Relaxed structures from a DFT study of the aqueous cleavage of the Ge-Ge bond of Ge(GeH3)F2-GeH3 (a cluster model of germanium) by HF; 3 further explicit waters

They can include metastable forms and fragments. Learned potentials proposed many of the starting structures.

The reactants' complex (3 F, 3 Ge, 13 H and 3 O atoms, singlet), relaxed in B3LYP-D4 in a continuum of water:
22
pbc="F F F"
F 2.01 -0.559 0.197
Ge 0.999 0.219 1.498
F -0.173 -1.155 1.71
Ge -0.269 2.026 0.415
Ge 2.388 0.22 3.522
F -0.242 0.203 -3.476
O 0.605 -1.501 -2.009
O -1.64 -1.865 -0.586
O -2.632 0.29 -2.03
H 0.241 3.351 1
H -0.009 1.945 -1.094
H -1.749 1.805 0.754
H 2.91 -1.208 3.732
H 3.536 1.213 3.289
H 1.492 0.671 4.683
H 0.166 -0.514 -2.851
H -0.21 -1.741 -1.481
H 1.221 -1.136 -1.342
H -2.088 -1.082 -0.986
H -1.313 -1.571 0.285
H -1.864 0.352 -2.635
H -3.377 0.037 -2.596

The products' complex (3 F, 3 Ge, 13 H and 3 O atoms, singlet), relaxed in B3LYP-D4 in a continuum of water:
22
pbc="F F F"
F -0.811 1.61 -0.251
Ge -1.473 0.105 -0.972
F -2.808 0.064 0.277
Ge -0.527 -2.145 -0.787
Ge -0.737 -0.322 3.152
F -2.603 0.658 -2.233
O -0.018 0.498 -2.566
O 2.455 0.515 -1.649
O 1.781 1.537 0.795
H -1.268 -2.834 0.36
H -0.79 -2.8 -2.147
H 0.965 -1.95 -0.511
H 0.135 -0.704 1.946
H 0.088 -0.471 4.445
H -1.201 1.137 3.012
H 0.835 1.617 0.566
H 0.941 0.525 -2.253
H 3.037 1.142 -2.105
H 2.325 0.89 -0.741
H -1.959 -1.253 3.219
H -0.174 1.336 -3.031
H 1.805 0.846 1.475

An intermediate (3 F, 3 Ge, 13 H and 3 O atoms, singlet), relaxed in B3LYP-D4 in a continuum of water:
22
pbc="F F F"
F -2.585 0.465 0.487
Ge -1.531 1.537 -0.475
F -2.766 2.539 -1.249
Ge 0.279 2.643 0.787
Ge 2.578 -0.382 -0.719
F -1.187 0.436 -1.831
O 0.347 -2.251 0.511
O -0.865 -0.867 2.357
O -1.417 -2.347 -1.398
H 1.069 3.399 -0.277
H -0.511 3.53 1.749
H 1.008 1.477 1.447
H 3.63 0.385 0.191
H 2.07 0.891 -1.522
H 3.614 -0.892 -1.814
H -1.416 -1.426 -1.72
H 1.14 -1.629 0.112
H -0.103 -1.714 1.25
H -0.286 -0.138 2.635
H -1.594 -0.432 1.877
H -0.336 -2.339 -0.24
H -1.14 -2.885 -2.157

An intermediate (3 F, 3 Ge, 13 H and 3 O atoms, singlet), relaxed in B3LYP-D4 in a continuum of water:
22
pbc="F F F"
F -2.355 -1.241 2.047
Ge -0.739 -0.414 1.532
F -1.708 1.037 0.969
Ge 0.185 -0.063 3.763
Ge -0.279 -1.918 -0.34
F 0.931 0.753 0.898
O 0.957 1.596 -1.384
O 2.033 -0.181 -2.952
O -1.602 1.825 -1.631
H 1.605 -0.654 3.804
H 0.249 1.452 4.027
H -0.695 -0.745 4.827
H 1.239 -2.059 -0.547
H -0.897 -3.298 -0.05
H -0.918 -1.323 -1.608
H 0.987 1.225 -0.401
H -0.037 1.691 -1.597
H 1.352 0.896 -2.004
H 1.864 -1.068 -2.591
H 1.627 -0.191 -3.835
H -2.002 1.158 -2.211
H -1.797 1.523 -0.716
